Relaxed structures: amorphous SiO2/HfO2 with an oxide layer of 50% B and 50% Ga

Each slab has the added oxide between SiO2 below and HfO2 above. Learned potentials melted, quenched and relaxed it. DFT then relaxed only its middle, for up to 12 steps.

A slab (B4Ga4Hf24O108Si24), relaxed in r2SCAN:
164
Lattice="10.5 0 0 0 10.5 0 0 0 29" pbc="T T F"
O 2.996 5.014 5.275
O 5.246 6.572 5.616
O 5.366 3.873 5.676
Si 4.455 5.193 5.978
O 0.257 4.085 6.24
O 7.318 8.254 6.211
Si 1.819 4.564 6.343
O 7.016 1.911 6.415
O 10.146 8.079 6.565
Si 5.887 7.631 6.701
O 3.101 0.407 6.796
Si 5.922 2.995 6.936
O 2.465 3.141 6.864
O 1.563 6.036 7.006
Si 8.675 8.676 7.048
O 4.772 8.794 6.954
O 8.685 10.321 7.097
Si 8.118 1.306 7.449
Si 0.922 7.451 7.445
O 2.119 8.527 7.382
Si 3.167 1.871 7.544
Si 3.418 9.474 7.529
O 9.255 2.443 7.56
O 4.248 5.209 7.636
O 4.739 2.2 7.692
Si 10.026 3.853 7.693
O 6.521 4.073 8.027
O 9.201 5.213 8.093
O 6.17 6.789 8.074
Si 5.619 5.339 8.546
O 8.483 7.932 8.474
O 0.644 3.569 8.847
O 7.323 1.287 8.863
O 0.328 7.123 8.939
O 2.486 1.594 9
Si 9.276 6.598 8.992
O 3.622 9.763 9.132
Si 2.924 0.412 10.026
O 5.525 5.451 10.118
Si 7.244 1.118 10.437
Si 0.594 3.503 10.52
O 8.964 6.365 10.536
O 8.636 0.481 10.945
O 6.855 2.638 10.895
O 1.691 10.263 10.871
O 1.61 4.664 10.972
O 6.144 0.097 11.076
O 3.862 1.095 11.155
O 9.618 3.77 11.21
O 1.026 2.152 11.309
O 3.48 6.392 11.444
Si 4.971 5.77 11.595
O 0.809 7.052 11.77
Si 1.985 5.942 11.879
Si 9.673 7.001 11.88
O 9.039 8.49 11.933
Si 5.062 0.646 12.15
Si 1.137 0.724 12.065
Si 6.248 3.207 12.284
O 5.022 4.264 12.253
Si 8.874 10.068 12.283
O 5.894 6.66 12.556
Si 9.12 4.198 12.703
O 10.313 0.153 12.775
O 9.312 5.785 12.928
O 5.628 1.909 12.999
O 7.534 3.895 13.021
O 4.533 10.179 13.328
O 2.127 0.745 13.354
O 2.103 5.515 13.43
O 7.754 10.367 13.386
O 9.966 3.355 13.836
O 10.13 7.951 14.286
Si 3.233 10.479 14.261
B 2.947 5.106 14.408
Hf 6.278 6.6 14.501
O 7.83 7.699 14.519
O 2.807 8.919 14.642
O 4.056 5.865 14.788
B 9.743 2.505 14.883
B 8.957 8.367 14.857
O 8.449 2.012 15.089
O 2.599 3.979 15.077
Ga 7.725 0.207 15.181
Ga 1.05 8.522 15.164
O 3.391 1.046 15.503
O 5.33 8.017 15.528
O 5.846 2.734 15.74
O 7.323 5.277 15.671
O 8.916 9.427 15.729
O 0.175 2.255 15.849
Ga 3.566 7.42 15.77
Ga 7.428 3.449 15.888
O 1.748 6.949 16.004
Hf 2.186 2.551 16.239
O 6.298 10.491 16.338
O 1.005 9.795 16.382
O 10.44 5.586 16.657
B 1.115 6.144 16.982
Hf 5.165 1.603 17.169
O 8.581 3.677 17.346
Hf 8.605 5.798 17.372
O 3.69 3.07 17.513
Hf 5.574 8.852 17.457
O 3.891 7.69 17.61
O 6.878 7.191 17.741
O 8.927 0.611 17.761
O 9.396 7.758 17.824
Hf 10.35 9.56 17.907
O 4.11 10.469 17.863
Hf 9.979 2.347 18.099
O 1.233 3.391 18.058
O 1.752 5.988 18.185
O 1.005 0.882 18.461
O 6.358 1.801 18.684
O 1.44 8.892 19.069
O 6.637 9.364 19.109
Hf 2.824 3.856 19.216
Hf 2.701 0.153 19.331
Hf 2.791 7.387 19.313
Hf 7.705 0.602 19.413
O 8.639 5.813 19.382
Hf 7.979 7.743 19.373
O 3.462 2.067 19.85
O 9.141 2.095 19.85
O 3.722 5.572 19.824
O 9.134 9.363 19.846
O 3.858 9.034 19.923
O 2.561 0.402 21.488
O 7.812 0.402 21.477
O 2.563 3.88 21.486
O 7.813 3.879 21.478
O 2.575 7.39 21.483
O 7.826 7.39 21.473
O 5.09 0.392 21.683
O 10.342 0.393 21.683
O 5.091 3.886 21.682
O 10.343 3.886 21.684
O 5.101 7.39 21.671
O 10.353 7.389 21.674
Hf 3.974 2.139 21.974
Hf 9.226 2.138 21.967
Hf 3.986 5.638 21.965
Hf 9.239 5.637 21.96
Hf 3.986 9.14 21.967
Hf 9.239 9.139 21.959
Hf 1.316 0.39 23.074
Hf 6.569 0.391 23.066
Hf 1.318 3.885 23.073
Hf 6.569 3.885 23.066
Hf 1.324 7.388 23.067
Hf 6.576 7.388 23.059
O 7.863 2.14 23.446
O 2.62 5.638 23.437
O 7.871 5.638 23.429
O 2.62 9.141 23.439
O 7.871 9.142 23.428
O 0.168 2.138 23.497
O 2.612 2.141 23.455
O 5.421 2.14 23.495
O 0.179 5.642 23.491
O 5.431 5.643 23.487
O 0.178 9.136 23.49
O 5.432 9.137 23.489

A slab (B4Ga4Hf24O108Si24), relaxed in r2SCAN:
164
Lattice="10.5 0 0 0 10.5 0 0 0 29" pbc="T T F"
O 10.183 8.895 5.302
O 0.717 1.18 5.526
O 9.416 6.224 5.574
O 10.373 3.712 5.651
O 7.665 4.291 5.923
O 4.187 0.811 6.02
Si 0.645 10.102 5.997
O 5.076 3.48 6.065
Si 9.2 7.764 6.068
O 7.568 8.087 6.122
O 2.51 2.918 6.202
Si 9.216 4.729 6.227
O 2.205 9.547 6.153
Si 0.905 2.618 6.328
O 4.89 8.663 6.475
Si 3.995 2.358 6.594
O 5.842 6.102 6.633
Si 6.223 4.49 6.671
Si 3.746 9.859 6.694
Si 6.169 7.696 6.931
O 10.27 10.38 7.331
O 9.73 7.758 7.603
O 0.59 2.769 7.948
O 9.373 4.705 7.857
O 4.166 2.169 8.214
O 6.368 3.982 8.199
Si 9.988 9.17 8.345
O 3.679 10.112 8.314
O 6.127 0.39 8.496
O 6.428 7.874 8.555
Si 10.389 3.931 8.87
Si 4.596 0.791 8.977
O 0.977 9.071 8.965
O 8.571 9.499 9.022
O 1.05 4.955 9.285
Si 7.494 0.18 9.404
O 8.162 1.659 9.394
O 3.687 7.831 9.493
Si 5.974 4.261 9.749
O 5.446 5.774 9.694
Si 5.271 7.357 9.712
Si 2.143 8.384 9.942
O 9.872 3.337 10.256
O 4.315 0.861 10.519
O 7.387 3.997 10.534
O 1.235 7.202 10.531
Si 8.421 2.766 10.557
O 4.894 3.45 10.643
Si 1.497 5.631 10.671
O 3.048 5.464 10.922
O 7.063 10.438 10.968
O 2.435 9.333 11.217
O 5.765 7.688 11.262
O 0.666 5.09 11.946
Si 4.455 1.373 12.019
O 8.427 1.978 11.99
Ga 3.966 4.39 11.972
Si 7.245 0.897 12.263
O 5.915 1.799 12.519
O 3.254 2.453 12.482
Si 5.96 6.882 12.657
Si 2.704 9.776 12.72
O 5.354 5.36 12.811
O 4.131 0.026 12.858
O 1.585 0.419 13.064
O 7.496 6.752 13.195
O 7.524 10.47 13.534
Si 2.07 1.887 13.595
O 0.784 2.869 13.72
O 3.018 4.897 13.713
Hf 1.01 5.018 13.811
O 5.007 7.603 13.824
O 2.797 8.628 13.865
O 9.131 4.661 14.157
O 0.57 6.899 14.196
B 3.772 7.875 14.432
Si 8.024 5.874 14.507
B 7.83 0.233 14.832
O 2.881 1.68 14.96
Hf 4.623 5.458 14.987
O 6.655 5.368 15.225
O 7.953 1.558 15.296
Hf 9.662 2.964 15.276
O 8.858 6.861 15.529
O 3.591 7.181 15.607
Si 10.425 7.285 15.612
O 8.117 9.731 15.673
O 0.231 1.12 15.938
O 0.561 4.014 16.149
O 4.015 4.138 16.189
O 0.22 8.775 16.208
Ga 2.027 0.854 16.304
Ga 9.653 10.207 16.517
O 8.373 3.607 16.662
O 0.92 6.504 16.679
O 2.688 9.759 17.014
O 5.465 1.126 17.271
Hf 7.325 1.991 17.357
Ga 4.343 2.938 17.476
Hf 2.127 7.877 17.7
O 2.932 1.653 17.76
O 8.943 0.747 17.884
O 6.031 3.514 17.904
O 6.191 6.418 17.886
Hf 0.669 4.871 18.059
O 9.354 5.792 18.068
Hf 7.486 4.922 18.221
Hf 4.309 10.276 18.293
O 2.557 5.823 18.363
O 3.945 8.243 18.684
O 0.624 8.157 18.916
O 0.54 2.999 18.956
O 6.085 9.47 19.008
O 8.142 3.019 19.087
O 3.376 3.764 19.14
B 3.446 5.162 19.181
Hf 5.762 7.335 19.5
B 7.357 9.636 19.533
Hf 9.477 1.694 19.63
O 8.002 8.44 19.577
Hf 2.249 2.021 19.707
Hf 9.602 7.089 19.662
O 3.803 0.616 19.969
O 0.444 5.621 20.045
O 4.349 5.804 19.972
O 7.582 5.865 20.032
O 7.8 0.316 20.061
O 0.747 0.703 20.055
O 2.397 1.795 21.729
O 5.896 1.793 21.73
O 9.403 1.798 21.731
O 2.395 7.045 21.728
O 5.9 7.042 21.725
O 9.407 7.047 21.729
O 2.393 4.517 21.926
O 5.896 4.515 21.922
O 9.397 4.518 21.922
O 2.398 9.768 21.929
O 5.897 9.765 21.923
O 9.399 9.768 21.928
Hf 0.648 0.383 22.215
Hf 4.146 0.381 22.214
Hf 7.646 0.38 22.215
Hf 0.646 5.635 22.212
Hf 4.144 5.63 22.208
Hf 7.645 5.63 22.21
Hf 2.393 3.045 23.314
Hf 5.893 3.044 23.314
Hf 9.396 3.047 23.315
Hf 2.397 8.294 23.314
Hf 5.897 8.291 23.312
Hf 9.4 8.296 23.316
O 4.145 1.748 23.687
O 7.642 1.748 23.686
O 0.647 1.753 23.688
O 0.643 4.195 23.741
O 4.145 4.189 23.736
O 7.645 4.191 23.737
O 0.647 7.001 23.688
O 4.148 6.996 23.681
O 7.647 6.998 23.681
O 0.649 9.444 23.744
O 4.149 9.438 23.739
O 7.645 9.44 23.74

A slab (B4Ga4Hf24O108Si24), relaxed in r2SCAN:
164
Lattice="10.5 0 0 0 10.5 0 0 0 29" pbc="T T F"
O 1.71 0.561 5.417
O 2.025 3.406 5.545
O 2.77 6.049 5.807
O 9.518 6.581 5.797
O 8.828 3.955 5.856
O 4.935 7.755 5.92
O 2.35 8.626 5.925
O 10.242 9.147 5.891
Si 1.447 2 6.138
O 10.325 1.927 6.261
Si 1.227 9.735 6.26
O 7.623 1.511 6.366
Si 3.375 7.465 6.375
Si 2.111 4.739 6.521
O 7.717 8.217 6.472
Si 8.882 2.516 6.633
Si 9.522 5.212 6.64
Si 9.323 7.994 6.579
Si 6.15 8.318 6.891
O 0.576 4.932 7.019
O 5.924 9.937 6.984
Si 6.875 0.625 7.532
O 2.175 1.933 7.595
O 3.033 4.495 7.816
O 1.116 10.161 7.85
O 8.635 5.38 8.007
O 3.365 7.484 8.001
O 9.944 7.774 8.085
O 8.842 2.826 8.231
O 5.944 7.46 8.271
O 8.086 10.448 8.377
O 5.98 1.523 8.524
Si 1.67 0.915 8.748
Si 8.258 4.146 8.982
Si 4.543 7.228 9.09
O 6.67 3.954 9.206
Si 3.388 4.406 9.369
Si 5.802 2.673 9.619
O 4.26 3.092 9.639
Si 10.351 8.06 9.623
O 2.871 0.351 9.682
O 0.766 1.849 9.731
O 4.244 5.75 9.741
O 1.442 7.883 9.942
O 9.876 9.541 10.028
Si 8.453 10.322 9.97
O 4.091 8.306 10.227
O 2.086 4.141 10.296
O 8.889 4.336 10.443
O 8.665 1.19 10.727
O 9.602 7.08 10.673
O 7.252 9.448 10.719
Si 1.333 2.83 10.92
Si 2.656 8.168 10.959
O 6.2 2.156 11.067
Si 3.003 0.467 11.295
O 6.218 7.065 11.293
O 4.502 0.368 11.818
O 2.289 1.823 11.8
O 2.319 9.552 11.837
O 0.271 3.432 11.941
Si 6.85 8.44 11.907
Si 9.293 4.115 11.996
O 2.831 7.145 12.219
Si 9.448 7.107 12.29
Si 5.659 1.36 12.358
Ga 8.541 1.372 12.527
Ga 5.487 6.146 12.623
O 5.659 4.444 12.708
O 9.311 5.565 12.742
O 8.16 7.982 12.747
O 8.401 3.148 12.892
O 5.742 8.934 13.033
O 6.924 0.739 13.12
O 0.176 7.812 13.059
O 9.97 0.502 13.28
O 4.879 2.384 13.342
B 5.548 3.528 13.692
Hf 1.946 8.05 13.758
B 4.958 8.291 13.931
O 5.098 6.961 14.188
O 3.841 8.9 14.536
Si 0.146 0.532 14.692
O 1.574 10.143 14.721
O 6.05 3.617 14.973
O 1.94 6.654 15.103
O 0.463 2.1 15.168
O 4.724 0.891 15.521
Ga 3.273 10.376 15.507
O 9.677 10.428 15.872
B 0.04 2.705 16.295
Hf 5.722 2.264 16.358
O 10.032 3.949 16.453
Ga 2.128 6.375 16.809
O 4.562 3.828 17.176
O 2.843 10.266 17.363
O 7.435 1.374 17.531
O 0.118 1.915 17.493
O 7.337 3.935 17.617
Hf 9.235 0.265 17.718
Hf 9.104 5.157 17.747
O 3.87 6.212 17.655
O 0.367 6.253 17.673
O 7.404 6.504 17.675
O 2.176 8.018 17.733
O 4.379 1.657 17.936
Hf 5.737 5.211 17.943
B 1.98 9.422 18.105
O 0.552 9.586 18.336
O 8.45 9.16 18.533
O 2.004 3.95 18.845
O 5.347 8.951 18.872
Hf 4.183 0.101 19.096
Hf 3.788 3.11 19.128
Hf 7.424 2.573 19.216
O 9.345 3.894 19.249
Hf 3.776 7.54 19.186
Hf 0.462 7.659 19.174
Hf 7.281 7.829 19.2
Hf 0.566 2.72 19.294
O 5.666 3.899 19.523
O 2.635 9.305 19.512
O 9.155 6.719 19.64
O 9.175 1.339 19.662
O 2.385 1.505 19.721
O 5.605 6.52 19.672
O 5.819 1.178 19.839
O 2.084 6.599 19.828
O 0.444 2.547 21.363
O 3.95 2.543 21.369
O 7.45 2.551 21.374
O 0.449 7.793 21.359
O 3.959 7.792 21.364
O 7.465 7.799 21.368
O 0.452 0.02 21.553
O 3.957 0.016 21.556
O 7.455 0.02 21.563
O 0.454 5.265 21.56
O 3.955 5.265 21.564
O 7.454 5.271 21.571
Hf 2.203 1.132 21.842
Hf 9.203 1.139 21.848
Hf 2.204 6.378 21.846
Hf 9.207 6.386 21.85
Hf 5.705 1.135 21.854
Hf 5.705 6.383 21.853
Hf 0.455 9.047 22.942
Hf 3.957 9.046 22.947
Hf 0.451 3.795 22.952
Hf 3.951 3.794 22.956
Hf 7.452 3.801 22.96
Hf 7.46 9.048 22.953
O 2.196 2.498 23.317
O 5.698 2.501 23.33
O 9.204 2.505 23.326
O 2.205 7.75 23.312
O 5.71 7.751 23.323
O 9.215 7.755 23.325
O 2.202 4.941 23.38
O 5.699 4.944 23.384
O 9.204 4.949 23.381
O 2.206 10.192 23.367
O 5.705 10.192 23.377
O 9.208 10.198 23.374

A slab (B4Ga4Hf24O108Si24), relaxed in r2SCAN:
164
Lattice="10.5 0 0 0 10.5 0 0 0 29" pbc="T T F"
O 8.546 9.016 5.356
O 9.991 1.163 5.553
O 8.214 6.169 5.586
O 1.482 3.083 5.981
O 9.409 3.753 5.999
Si 7.879 7.685 6.12
Si 9.007 10.452 6.108
O 6.736 4.058 6.182
O 7.59 0.715 6.324
Si 10.462 2.546 6.342
O 2.165 5.665 6.265
O 6.249 7.796 6.275
Si 8.198 4.75 6.429
O 4.088 3.887 6.602
O 3.49 7.952 6.568
Si 2.477 4.132 6.749
O 5.176 10.099 6.791
Si 4.969 8.501 7.013
Si 5.566 3.624 7.23
Si 2.273 7.023 7.163
O 0.841 7.789 7.212
Si 6.334 0.602 7.343
O 9.816 9.944 7.433
O 5.664 2.043 7.543
O 8.616 7.689 7.557
O 10.492 2.224 7.925
Si 10.016 8.405 7.934
O 8.33 4.993 8.045
O 2.137 4.033 8.334
O 5.89 4.426 8.629
O 4.992 8.235 8.602
O 6.987 0.029 8.708
O 2.608 6.528 8.688
Si 7.31 4.896 9.31
Si 10.312 2.847 9.407
Si 1.806 5.152 9.431
O 10.27 8.312 9.506
O 8.785 2.187 9.596
O 0.212 4.503 9.638
Si 7.855 0.846 9.878
O 7.439 6.377 9.878
Si 4.968 8.482 10.218
O 0.77 2.113 10.478
O 8.807 10.263 10.579
O 7.361 4.014 10.663
O 6.49 8.506 10.735
O 6.688 1.424 10.83
O 4.166 7.215 10.795
O 2.535 5.157 10.883
Si 9.702 8.956 10.87
O 4.4 9.763 11.095
Si 7.376 7.258 11.207
Si 6.711 2.857 11.594
O 8.821 7.83 11.64
O 0.481 9.375 11.722
Si 3.306 6.293 11.785
O 5.157 3.172 11.982
Ga 0.746 2.127 12.223
O 6.665 6.457 12.411
O 2.144 7.052 12.601
Si 4.59 9.951 12.726
O 7.679 2.689 12.87
O 4.412 5.793 12.892
O 2.543 2.898 12.985
B 0.634 9.883 12.988
O 4.347 0.99 13.134
O 0.498 0.694 13.236
Si 4.214 2.598 13.174
B 5.585 6.417 13.243
O 6.056 9.453 13.328
O 0.131 3.382 13.525
O 3.533 9.032 13.52
Si 2.277 8.053 13.893
O 0.972 9.023 13.995
Si 1.568 3.357 14.314
O 4.624 3.327 14.539
O 5.683 7.085 14.452
Hf 8.417 3.177 14.592
Si 6.425 8.533 14.618
O 7.966 5.052 14.796
O 8.066 8.168 14.862
O 2.141 4.685 15.016
O 2.444 7.305 15.268
O 9.15 10.272 15.295
O 1.731 2.196 15.395
O 10.426 6.099 15.552
B 8.912 8.991 15.674
O 6.988 2.553 15.761
O 9.646 2.066 15.853
Ga 3.771 4.147 15.866
O 6.068 9.278 15.992
B 9.766 0.742 16.076
Hf 8.656 6.224 16.166
Hf 1.551 6.147 16.66
O 9.32 8.403 16.825
O 3.581 5.523 17.133
O 0.114 0.409 17.153
O 3.462 3.015 17.299
Hf 1.521 2.254 17.354
O 8.41 4.354 17.45
O 8.029 0.654 17.607
O 2.516 0.421 17.667
Hf 7.005 2.522 17.676
O 0.981 4.234 17.671
O 7.351 7.183 17.677
O 2.03 7.855 17.762
Hf 6.559 9.701 17.839
Ga 1.325 9.516 18.046
O 5.607 1.052 18.21
O 10.2 6.271 18.234
O 5.792 4.026 18.337
Ga 6.61 5.711 18.582
O 4.907 9.146 18.746
Hf 3.799 4.339 18.925
Hf 9.745 4.277 18.924
O 0.068 2.309 18.958
Hf 9.072 7.733 19.005
Hf 3.862 0.59 19.103
Hf 9.359 0.71 19.101
Hf 3.594 7.589 19.105
O 10.378 9.361 19.212
O 5.03 6.189 19.293
O 8.086 2.45 19.506
O 7.804 9.381 19.497
O 2.929 2.417 19.57
O 2.542 5.849 19.596
O 8.118 5.845 19.664
O 2.624 9.438 19.661
O 3.908 0.658 21.207
O 9.16 0.66 21.216
O 3.907 4.162 21.209
O 9.157 4.163 21.216
O 3.909 7.661 21.208
O 9.16 7.66 21.215
O 1.38 0.665 21.407
O 6.632 0.667 21.407
O 1.379 4.165 21.404
O 6.631 4.167 21.407
O 1.381 7.664 21.406
O 6.633 7.667 21.409
Hf 2.494 2.416 21.692
Hf 7.746 2.416 21.699
Hf 2.495 5.915 21.692
Hf 7.747 5.916 21.701
Hf 2.497 9.415 21.693
Hf 7.748 9.416 21.7
Hf 5.159 0.664 22.793
Hf 10.412 0.665 22.799
Hf 5.16 4.165 22.793
Hf 10.412 4.165 22.798
Hf 5.16 7.665 22.794
Hf 10.412 7.664 22.798
O 1.058 2.416 23.22
O 3.865 2.413 23.163
O 6.306 2.415 23.221
O 9.116 2.416 23.172
O 1.06 5.914 23.219
O 3.867 5.916 23.164
O 6.306 5.915 23.221
O 9.117 5.917 23.174
O 1.058 9.416 23.219
O 3.866 9.413 23.166
O 6.306 9.417 23.22
O 9.118 9.412 23.173

A slab (B4Ga4Hf24O108Si24), relaxed in r2SCAN:
164
Lattice="10.5 0 0 0 10.5 0 0 0 29" pbc="T T F"
O 1.194 2.421 5.362
O 9.444 0.815 5.721
O 1.853 4.984 5.744
O 3.773 2.955 5.787
O 1.628 7.661 5.84
O 5.391 8.342 5.996
O 7.312 9.922 6.02
O 5.031 0.62 6.136
Si 2.246 3.444 6.08
O 3.962 6.274 6.066
O 1.341 10.381 6.141
Si 0.433 1.247 6.184
O 9.752 8.802 6.31
Si 2.404 6.354 6.434
O 6.418 5.698 6.567
Si 0.856 8.887 6.578
Si 5.823 9.786 6.609
Si 8.786 10.09 6.573
Si 4.861 2.137 6.694
O 6.269 3.005 6.706
Si 5.295 6.881 6.709
Si 6.443 4.4 7.559
O 0.125 1.775 7.687
O 2.088 3.343 7.678
O 2.34 6.485 8.064
O 4.353 1.982 8.245
O 1.108 8.76 8.175
O 5.719 9.681 8.238
O 8.699 10.322 8.188
O 5.27 7.155 8.311
O 5.158 4.375 8.554
O 7.704 4.504 8.59
Si 0.986 2.712 8.667
Si 1.553 7.498 9.077
Si 5.941 8.342 9.167
O 0.121 3.906 9.314
O 7.393 7.336 9.278
Si 4.498 3.149 9.432
O 1.778 1.585 9.54
O 0.289 6.668 9.598
Si 8.678 0.36 9.718
Si 7.52 5.768 9.761
O 7.69 1.623 9.976
Si 10.393 5.236 10.208
O 3.146 3.667 10.275
O 2.524 7.991 10.26
O 10.055 0.809 10.417
O 5.462 2.658 10.646
O 8.87 5.44 10.601
O 8.142 9.625 10.606
O 5.716 8.738 10.696
O 6.254 5.547 10.807
Si 1.076 0.997 10.874
Si 6.76 1.928 11.292
O 0.944 4.927 11.429
Si 2.106 3.677 11.544
O 1.603 10.116 11.481
Si 6.866 9.509 11.59
Si 2.459 8.754 11.698
O 6.339 0.493 11.94
O 1.349 2.273 11.863
Si 6.125 5.534 12.425
O 3.838 9.085 12.425
O 7.564 2.748 12.457
O 1.868 7.68 12.802
O 2.663 4.313 12.884
O 7.678 5.624 12.888
O 7.408 8.695 12.881
O 5.32 4.367 13.128
O 5.53 6.945 13.179
Ga 1.601 5.883 13.306
Si 6.673 7.847 14.048
Si 7.866 2.766 14.088
Hf 3.749 8.028 14.133
B 7.835 5.539 14.245
Ga 3.944 4.294 14.346
O 9.332 2.056 14.365
O 0.178 5.845 14.389
O 3.085 6.072 14.478
O 6.703 1.974 14.848
O 7.995 4.296 14.779
O 7.565 6.75 14.912
O 5.706 8.852 14.852
O 3.32 2.697 14.964
O 3.206 9.642 15.188
B 9.693 1.392 15.509
B 0.513 5.532 15.677
O 0.534 1.168 15.9
Hf 2.779 1.217 16.003
O 0.639 4.231 16.083
O 4.747 4.856 16.118
O 4.399 7.298 16.151
O 8.781 0.923 16.434
Ga 6.728 1.092 16.435
O 4.761 0.861 16.552
B 4.089 6.041 16.586
O 0.738 6.489 16.658
Hf 4.556 9.319 16.81
O 10.479 9.241 17.448
O 6.584 9.801 17.413
Ga 5.612 4.018 17.587
O 2.675 10.109 17.557
O 6.783 2.588 17.699
O 2.124 2.37 17.754
O 3.414 5.92 17.77
Hf 0.049 0.604 17.943
Hf 0.518 4.023 18.038
O 6.271 5.723 18.195
Hf 0.12 7.505 18.237
O 9.718 2.619 18.402
O 9.647 5.494 18.538
O 4.241 8.359 18.709
O 8.872 0.327 19.08
O 4.514 3.954 19.093
O 8.767 7.876 19.066
Hf 4.642 6.425 19.228
Hf 7.418 9.479 19.183
Hf 7.923 2.231 19.377
Hf 7.926 6.004 19.424
Hf 3.094 2.608 19.547
Hf 2.764 9.659 19.473
O 1.136 0.525 19.709
O 3.767 0.8 19.748
O 1.442 7.865 19.683
O 6.582 0.739 19.843
O 1.554 4.061 19.771
O 6.399 7.566 19.831
O 7.401 4.121 19.907
O 4.85 2.444 21.406
O 10.1 2.445 21.404
O 4.849 5.947 21.405
O 10.099 5.947 21.403
O 4.849 9.444 21.403
O 10.099 9.447 21.403
O 2.128 2.438 21.601
O 7.377 2.439 21.601
O 2.127 5.937 21.6
O 7.378 5.937 21.602
O 2.127 9.438 21.6
O 7.377 9.438 21.599
Hf 1.014 0.688 21.889
Hf 6.264 0.688 21.888
Hf 1.015 4.188 21.888
Hf 6.265 4.19 21.89
Hf 1.015 7.688 21.886
Hf 6.265 7.688 21.889
Hf 3.6 2.437 22.99
Hf 8.851 2.439 22.99
Hf 3.6 5.938 22.989
Hf 8.851 5.938 22.988
Hf 3.601 9.437 22.988
Hf 8.851 9.438 22.989
O 2.455 0.687 23.414
O 4.896 0.69 23.36
O 7.705 0.688 23.413
O 10.146 0.693 23.362
O 2.454 4.187 23.415
O 4.895 4.192 23.361
O 7.705 4.188 23.417
O 10.146 4.194 23.359
O 2.455 7.687 23.413
O 4.896 7.693 23.361
O 7.706 7.688 23.414
O 10.146 7.693 23.359

A slab (B4Ga4Hf24O108Si24), relaxed in r2SCAN:
164
Lattice="10.5 0 0 0 10.5 0 0 0 29" pbc="T T F"
O 4.05 3.231 5.429
O 6.595 4.036 5.501
O 1.349 4.02 5.681
O 7.47 6.649 5.692
O 6.12 1.372 5.838
O 5.039 7.69 5.847
O 3.249 5.728 5.911
Si 5.555 2.891 6.013
O 6.96 9.418 6.048
O 9.084 4.483 6.1
Si 2.902 4.169 6.161
Si 7.578 5.099 6.265
Si 6.583 7.89 6.328
O 8.576 0.774 6.52
Si 0.034 3.964 6.665
Si 3.808 7.034 6.675
Si 7.029 0.372 6.774
O 2.605 8.134 6.785
O 0.534 10.145 7.017
O 0.008 2.388 7.053
Si 9.966 0.881 7.33
O 5.448 2.96 7.62
Si 1.488 8.949 7.671
O 2.979 3.756 7.752
O 6.995 5.216 7.801
O 0.316 5.029 7.857
O 4.504 6.445 8.049
O 6.71 7.757 7.952
O 0.514 7.755 8.227
O 6.599 0.377 8.399
Si 6.077 6.374 8.519
Si 4.164 3.02 8.577
O 2.411 9.719 8.757
O 9.461 0.794 8.859
Si 0.559 6.25 8.868
O 3.743 1.508 8.985
O 2.152 6.051 9.355
Si 2.618 0.545 9.696
O 1.278 1.427 9.739
Si 6.246 0.371 9.932
O 4.101 3.903 10.025
O 6.117 6.203 10.083
O 5.131 9.706 10.129
Si 10.208 1.54 10.153
O 10.181 5.825 10.161
O 9.752 3.116 10.29
O 5.776 1.882 10.455
Si 2.724 5.029 10.466
O 1.533 4.064 10.905
O 7.484 10.466 10.868
Si 10.432 4.418 11.012
O 3.096 0.158 11.202
Si 5.095 3.054 11.324
O 10.048 0.878 11.596
Si 6.487 5.727 11.58
Si 4.361 9.69 11.574
O 6.193 4.132 11.673
O 3.36 5.733 11.713
O 8.016 5.958 11.872
O 3.75 8.292 12.017
O 4.053 2.644 12.402
Si 7.204 10.16 12.452
O 10.052 4.694 12.555
O 5.586 6.54 12.597
O 5.561 10.195 12.599
Si 4.008 6.846 12.717
O 7.863 8.719 12.821
Si 9.686 0.625 13.171
Si 8.977 5.783 13.18
B 9.183 8.5 13.226
O 8.044 0.779 13.278
O 9.67 7.241 13.387
O 10.023 9.552 13.429
O 2.129 2.15 13.586
B 3.345 2.776 13.648
O 10.464 1.529 14.22
O 3.449 6.74 14.178
O 8.237 5.298 14.504
B 1.271 1.827 14.629
O 3.858 3.466 14.638
O 6.204 7.482 14.914
O 5.148 9.422 15.317
B 6.389 8.755 15.376
Ga 7.12 6.077 15.719
O 1.651 1.782 15.901
Hf 4.198 7.379 15.941
O 5.429 5.353 16.036
O 7.485 9.136 16.02
O 5.74 1.976 16.139
Ga 4.827 3.614 16.209
O 2.717 8.646 16.211
Ga 4.885 0.407 16.347
O 7.875 6.51 17.432
O 5.499 7.771 17.529
O 3.532 0.436 17.61
O 3.439 3.587 17.639
O 3.287 6.654 17.723
O 0.83 3.566 17.845
O 0.681 6.889 17.775
O 6.005 0.029 17.852
Hf 1.881 1.752 17.904
O 8.501 3.455 17.871
O 0.909 10.398 17.866
O 8.488 0.094 17.99
O 6.071 3.616 17.969
Hf 1.844 8.618 17.954
Hf 7.178 8.864 18.053
Hf 7.208 1.824 18.18
Hf 1.873 5.21 18.262
Ga 7.234 5.029 18.423
Hf 9.848 3.463 19.348
Hf 4.628 7.149 19.311
Hf 9.924 10.465 19.35
Hf 4.577 0.073 19.397
Hf 4.573 3.563 19.391
Hf 9.816 6.946 19.367
O 0.444 1.726 19.468
O 5.69 5.468 19.489
O 5.714 1.788 19.602
O 8.414 8.525 19.648
O 0.407 8.646 19.61
O 3.161 8.806 19.571
O 0.462 5.255 19.714
O 5.758 8.843 19.721
O 3.15 1.817 19.755
O 3.146 5.167 19.835
O 8.45 5.273 19.818
O 8.412 1.822 19.856
O 4.297 0.014 21.472
O 9.546 0.014 21.465
O 4.295 3.51 21.473
O 9.544 3.511 21.468
O 4.292 7.008 21.466
O 9.542 7.01 21.461
O 1.767 0.013 21.666
O 7.014 0.009 21.663
O 1.765 3.511 21.667
O 7.014 3.508 21.665
O 1.761 7.011 21.656
O 7.012 7.01 21.655
Hf 8.13 1.76 21.95
Hf 8.128 5.26 21.944
Hf 2.878 8.76 21.948
Hf 8.128 8.759 21.942
Hf 2.881 1.763 21.957
Hf 2.878 5.262 21.95
Hf 0.289 7.01 23.048
Hf 0.292 0.009 23.053
Hf 5.543 0.007 23.057
Hf 0.289 3.511 23.056
Hf 5.542 3.509 23.058
Hf 5.542 7.008 23.05
O 4.244 1.763 23.436
O 9.493 1.762 23.427
O 4.243 5.263 23.428
O 9.491 5.266 23.424
O 4.244 8.758 23.423
O 9.493 8.761 23.418
O 1.435 1.761 23.48
O 6.687 1.757 23.477
O 1.434 5.263 23.474
O 6.686 5.261 23.472
O 1.436 8.757 23.473
O 6.688 8.756 23.473
